Relaxed crystal structures

SrO2 (I41/acd), relaxed in r2SCAN:
{"group": "I4_1/acd", "origin": 2, "cell": {"a": 8.245, "c": 10.061}, "sites": [["Sr", "16e", 0.0376, 0, 0.25], ["O", "32g", -0.0706, 0.0543, -0.0017]]}

SrO2 (Pa-3), relaxed in r2SCAN:
{"group": "Pa-3", "cell": {"a": 5.755}, "sites": [["Sr", "4a", 0, 0, 0], ["O", "8c", 0.425, 0.425, 0.425]]}

SrGa2O4 (I-4), relaxed in r2SCAN:
{"group": "I-4", "cell": {"a": 5.437, "c": 7.104}, "sites": [["Sr", "2b", 0, 0, 0.5], ["Ga", "2a", 0, 0, 0], ["Ga", "2c", 0, 0.5, 0.25], ["O", "8g", 0.159, 0.2414, 0.1362]]}

SrO2 (C2/c), relaxed in r2SCAN:
{"group": "C2/c", "cell": {"a": 7.45, "b": 3.74, "c": 7.242, "beta": 119.55}, "sites": [["Sr", "4e", 0, 0.1771, 0.25], ["O", "8f", 0.171, 0.3243, 0.0245]]}

Ga2O3 (Ia-3), relaxed in r2SCAN:
{"group": "Ia-3", "cell": {"a": 9.263}, "sites": [["Ga", "8b", 0.25, 0.25, 0.25], ["Ga", "24d", 0.464, 0, 0.25], ["O", "48e", 0.3894, 0.1581, 0.3849]]}

Sr2Ga2O5 (Ima2), relaxed in r2SCAN:
{"group": "Ima2", "cell": {"a": 15.457, "b": 5.638, "c": 5.475}, "sites": [["Sr", "8c", 0.1095, 0.0165, 0.498], ["Ga", "4a", 0, 0, 0.0026], ["Ga", "4b", 0.25, 0.9284, 0.9651], ["O", "8c", 0.9927, 0.2527, 0.2508], ["O", "8c", 0.1413, 0.0494, 0.0196], ["O", "4b", 0.25, 0.8619, 0.6295]]}
